Relaxed structures from a DFT study of these cases:
- the Al-C pair (Al on Cu's site and interstitial C) in Cu (Fm-3m); 108-site supercell
- Al on Cu's site in Cu (Fm-3m); 108-site supercell
- interstitial C in Cu (Fm-3m); 108-site supercell

They can include metastable forms, forms that only their symmetry keeps from distorting, and reference structures, such as a clean host or a free molecule. Many lattices were held, and may come from another functional. Learned potentials proposed many of the starting structures, and made any amorphous part.

A supercell with Al in place of Cu and interstitial C (1 Al, 1 C and 107 Cu atoms), relaxed in r2SCAN:
109
Lattice="0 0 10.7158 10.7158 0 0 0 10.7158 0" pbc="T T T"
Cu 1.786 0 1.787
Cu 5.226 0 1.792
C 7.144 0 1.819
Cu 9.062 0 1.792
Cu 0.027 1.81 1.786
Cu 3.545 1.81 1.786
Cu 7.144 1.918 1.792
Cu 1.786 3.586 1.789
Cu 5.334 3.599 1.786
Cu 8.954 3.599 1.786
Cu 0.014 5.358 1.789
Cu 3.558 5.358 1.789
Cu 7.144 5.358 1.787
Cu 1.786 7.13 1.789
Cu 5.334 7.117 1.786
Cu 8.954 7.117 1.786
Cu 7.144 8.798 1.792
Cu 0.027 8.906 1.786
Cu 3.545 8.906 1.786
Cu 0.03 0 3.596
Cu 3.542 0 3.596
Cu 1.786 1.801 3.584
Cu 5.335 1.808 3.597
Cu 8.952 1.808 3.597
Cu 0.009 3.581 3.578
Cu 3.563 3.581 3.578
Cu 7.144 3.602 3.596
Cu 1.786 5.358 3.579
Cu 5.342 5.358 3.584
Cu 8.945 5.358 3.584
Cu 0.009 7.135 3.578
Cu 3.563 7.135 3.578
Cu 7.144 7.114 3.596
Cu 1.786 8.914 3.584
Cu 5.335 8.907 3.597
Cu 8.952 8.907 3.597
Cu 7.144 0 3.711
Cu 1.786 0 5.369
Cu 5.334 0 5.39
Cu 8.954 0 5.39
Cu 0.011 1.795 5.363
Cu 3.561 1.795 5.363
Cu 7.144 1.81 5.39
Cu 1.786 3.581 5.362
Cu 5.349 3.583 5.363
Cu 8.939 3.583 5.363
Cu 0.009 5.358 5.362
Cu 3.563 5.358 5.362
Cu 7.144 5.358 5.369
Cu 1.786 7.135 5.362
Cu 5.349 7.133 5.363
Cu 8.939 7.133 5.363
Cu 0.011 8.921 5.363
Cu 3.561 8.921 5.363
Cu 7.144 8.906 5.39
Cu 0.017 0 7.139
Cu 3.555 0 7.139
Cu 7.144 0 7.133
Cu 1.786 1.796 7.138
Cu 5.339 1.805 7.142
Cu 8.949 1.805 7.142
Cu 0.011 3.583 7.139
Cu 3.561 3.583 7.139
Cu 7.144 3.589 7.139
Cu 1.786 5.358 7.138
Cu 5.348 5.358 7.138
Cu 8.94 5.358 7.138
Cu 0.011 7.133 7.139
Cu 3.561 7.133 7.139
Cu 7.144 7.127 7.139
Cu 1.786 8.92 7.138
Cu 5.339 8.911 7.142
Cu 8.949 8.911 7.142
Cu 1.786 0 8.915
Cu 5.319 0 8.897
Cu 8.969 0 8.897
Cu 0.017 1.801 8.917
Cu 3.555 1.801 8.917
Cu 7.144 1.825 8.897
Cu 1.786 3.584 8.919
Cu 5.343 3.589 8.917
Cu 8.944 3.589 8.917
Cu 0.012 5.358 8.919
Cu 3.56 5.358 8.919
Cu 7.144 5.358 8.915
Cu 1.786 7.132 8.919
Cu 5.343 7.127 8.917
Cu 8.944 7.127 8.917
Cu 0.017 8.915 8.917
Cu 3.555 8.915 8.917
Cu 7.144 8.891 8.897
Al 7.144 0 10.551
Cu 0.033 0 10.695
Cu 3.539 0 10.695
Cu 1.786 1.805 10.704
Cu 5.325 1.819 10.687
Cu 8.963 1.819 10.687
Cu 0.016 3.588 10.709
Cu 3.556 3.588 10.709
Cu 7.144 3.605 10.695
Cu 1.786 5.358 10.71
Cu 5.339 5.358 10.704
Cu 8.949 5.358 10.704
Cu 0.016 7.128 10.709
Cu 3.556 7.128 10.709
Cu 7.144 7.111 10.695
Cu 1.786 8.911 10.704
Cu 5.325 8.897 10.687
Cu 8.963 8.897 10.687

A supercell with Al in place of Cu and interstitial C (1 Al, 1 C and 107 Cu atoms), relaxed in r2SCAN:
109
Lattice="0 0 10.7158 10.7158 0 0 0 10.7158 0" pbc="T T T"
Cu 1.819 0.021 1.79
Cu 5.327 0.021 1.796
Cu 8.933 0.112 1.789
Cu 0.024 1.81 1.789
Cu 3.571 1.801 1.792
Cu 7.123 1.817 1.796
Cu 1.797 3.573 1.79
Cu 5.342 3.573 1.792
Cu 8.934 3.572 1.79
Cu 0.024 5.33 1.787
Cu 3.571 5.347 1.79
Cu 7.122 5.325 1.79
Cu 8.928 7.009 1.784
Cu 1.814 7.12 1.787
Cu 5.333 7.12 1.789
Cu 0.135 8.932 1.784
Cu 3.571 8.926 1.79
Cu 7.032 8.927 1.789
C 8.954 8.905 1.811
Cu 0.024 0.021 3.596
Cu 3.57 0.014 3.591
Cu 7.122 0.022 3.606
Cu 1.794 1.795 3.581
Cu 5.346 1.798 3.586
Cu 8.933 1.81 3.596
Cu 0.015 3.573 3.587
Cu 3.568 3.576 3.583
Cu 7.13 3.574 3.591
Cu 8.931 5.33 3.595
Cu 1.791 5.352 3.578
Cu 5.349 5.35 3.581
Cu 0.018 7.125 3.59
Cu 3.571 7.129 3.587
Cu 7.123 7.12 3.596
Cu 1.814 8.929 3.595
Cu 5.333 8.927 3.596
Cu 8.928 8.932 3.707
Cu 1.794 0.006 5.366
Cu 5.344 0.007 5.37
Cu 8.933 0.021 5.391
Cu 0.009 1.795 5.365
Cu 3.566 1.797 5.364
Cu 7.137 1.8 5.37
Cu 1.79 3.577 5.362
Cu 5.347 3.578 5.364
Cu 8.934 3.573 5.369
Cu 0.006 5.352 5.363
Cu 3.567 5.354 5.362
Cu 7.138 5.35 5.366
Cu 1.791 7.138 5.363
Cu 5.349 7.135 5.365
Cu 8.931 7.12 5.386
Cu 0.024 8.929 5.386
Cu 3.571 8.926 5.369
Cu 7.122 8.926 5.391
Cu 0.019 0.014 7.142
Cu 3.564 0.007 7.136
Cu 7.129 0.015 7.14
Cu 1.792 1.797 7.138
Cu 5.342 1.802 7.137
Cu 8.936 1.801 7.143
Cu 0.011 3.576 7.14
Cu 3.565 3.579 7.137
Cu 7.137 3.58 7.136
Cu 8.934 5.347 7.143
Cu 1.79 5.354 7.139
Cu 5.347 5.352 7.138
Cu 0.015 7.129 7.143
Cu 3.568 7.133 7.14
Cu 7.13 7.125 7.142
Cu 1.797 8.926 7.143
Cu 5.342 8.924 7.143
Cu 8.934 8.926 7.143
Cu 1.798 0.007 8.916
Cu 5.33 0.012 8.902
Cu 8.94 0.021 8.898
Cu 0.014 1.798 8.918
Cu 3.565 1.802 8.914
Cu 7.132 1.814 8.902
Cu 1.792 3.578 8.919
Cu 5.342 3.578 8.914
Cu 8.936 3.573 8.914
Cu 7.137 5.345 8.916
Cu 0.009 5.35 8.92
Cu 3.566 5.352 8.919
Cu 1.794 7.135 8.92
Cu 5.346 7.13 8.918
Cu 8.933 7.12 8.905
Cu 0.024 8.927 8.905
Cu 3.571 8.924 8.914
Cu 7.123 8.919 8.898
Cu 8.933 8.927 10.604
Cu 0.034 0.022 10.694
Cu 3.568 0.015 10.701
Al 7.105 0.039 10.677
Cu 1.798 1.8 10.709
Cu 5.33 1.814 10.704
Cu 8.94 1.817 10.695
Cu 0.019 3.574 10.702
Cu 3.564 3.58 10.709
Cu 7.129 3.576 10.701
Cu 5.344 5.345 10.709
Cu 8.933 5.325 10.694
Cu 1.794 5.35 10.71
Cu 0.024 7.12 10.695
Cu 3.57 7.125 10.702
Cu 7.122 7.11 10.694
Cu 1.819 8.926 10.694
Cu 5.327 8.919 10.695

A supercell with Al in place of Cu and interstitial C (1 Al, 1 C and 107 Cu atoms), relaxed in r2SCAN:
109
Lattice="0 0 10.7158 10.7158 0 0 0 10.7158 0" pbc="T T T"
Al 7.169 0 0.028
Cu 10.694 0 0.022
Cu 1.763 1.813 0.024
Cu 5.367 1.817 0.023
Cu 8.943 1.81 0.015
Cu 3.567 3.602 0.021
Cu 7.153 3.586 0.007
Cu 10.712 3.587 0.007
Cu 1.773 5.358 0.013
Cu 5.367 5.358 0.013
Cu 8.934 5.358 0.007
Cu 3.567 7.114 0.021
Cu 7.153 7.13 0.007
Cu 10.712 7.129 0.007
Cu 1.763 8.903 0.024
Cu 5.367 8.899 0.023
Cu 8.943 8.906 0.015
Cu 3.567 0 0.117
Cu 1.764 0 1.815
Cu 5.366 0 1.828
Cu 8.943 0 1.81
Cu 3.569 1.81 1.815
Cu 7.152 1.806 1.806
Cu 10.712 1.799 1.801
Cu 1.78 3.584 1.797
Cu 5.36 3.584 1.799
Cu 8.934 3.584 1.797
Cu 3.569 5.358 1.8
Cu 7.151 5.358 1.797
Cu 10.712 5.358 1.795
Cu 1.78 7.132 1.797
Cu 5.36 7.132 1.799
Cu 8.934 7.132 1.797
Cu 3.569 8.906 1.815
Cu 7.152 8.91 1.806
Cu 10.712 8.916 1.801
Cu 3.565 0 3.58
Cu 7.156 0 3.579
Cu 10.709 0 3.577
Cu 1.773 1.803 3.576
Cu 5.366 1.805 3.578
Cu 8.934 1.799 3.575
Cu 3.569 3.586 3.575
Cu 7.151 3.585 3.576
Cu 10.712 3.583 3.575
Cu 1.778 5.358 3.574
Cu 5.363 5.358 3.574
Cu 8.932 5.358 3.575
Cu 3.569 7.13 3.575
Cu 7.151 7.131 3.576
Cu 10.712 7.133 3.575
Cu 1.773 8.913 3.576
Cu 5.366 8.911 3.578
Cu 8.934 8.917 3.575
Cu 1.764 0 5.332
Cu 5.374 0 5.332
Cu 8.934 0 5.345
Cu 3.569 1.81 5.333
Cu 7.153 1.798 5.348
Cu 10.71 1.796 5.348
Cu 1.78 3.583 5.35
Cu 5.363 3.584 5.349
Cu 8.933 3.582 5.35
Cu 3.57 5.358 5.346
Cu 1.78 7.133 5.35
Cu 5.363 7.131 5.349
Cu 8.933 7.133 5.35
Cu 3.569 8.906 5.333
Cu 7.153 8.918 5.348
Cu 10.71 8.92 5.348
Cu 7.152 5.358 5.35
Cu 10.71 5.358 5.35
Cu 3.565 0 7.02
Cu 7.172 0 7.114
Cu 10.696 0 7.117
Cu 1.764 1.811 7.12
Cu 5.377 1.813 7.118
Cu 8.936 1.804 7.126
Cu 3.57 3.599 7.12
Cu 7.153 3.585 7.132
Cu 10.71 3.584 7.134
Cu 1.773 5.358 7.129
Cu 5.37 5.358 7.128
Cu 8.932 5.358 7.132
Cu 3.57 7.117 7.12
Cu 7.153 7.131 7.132
Cu 10.71 7.132 7.134
Cu 1.764 8.905 7.12
Cu 5.377 8.903 7.118
Cu 8.936 8.912 7.126
Cu 1.658 0 8.931
C 3.559 0 8.923
Cu 5.471 0 8.911
Cu 8.948 0 8.917
Cu 7.172 1.813 8.919
Cu 10.692 1.812 8.925
Cu 3.571 1.908 8.929
Cu 1.765 3.599 8.927
Cu 5.377 3.601 8.927
Cu 8.934 3.586 8.926
Cu 3.569 5.358 8.927
Cu 7.156 5.358 8.926
Cu 10.707 5.358 8.927
Cu 1.765 7.117 8.927
Cu 5.377 7.115 8.927
Cu 8.934 7.13 8.926
Cu 3.571 8.807 8.929
Cu 7.172 8.903 8.919
Cu 10.692 8.904 8.925
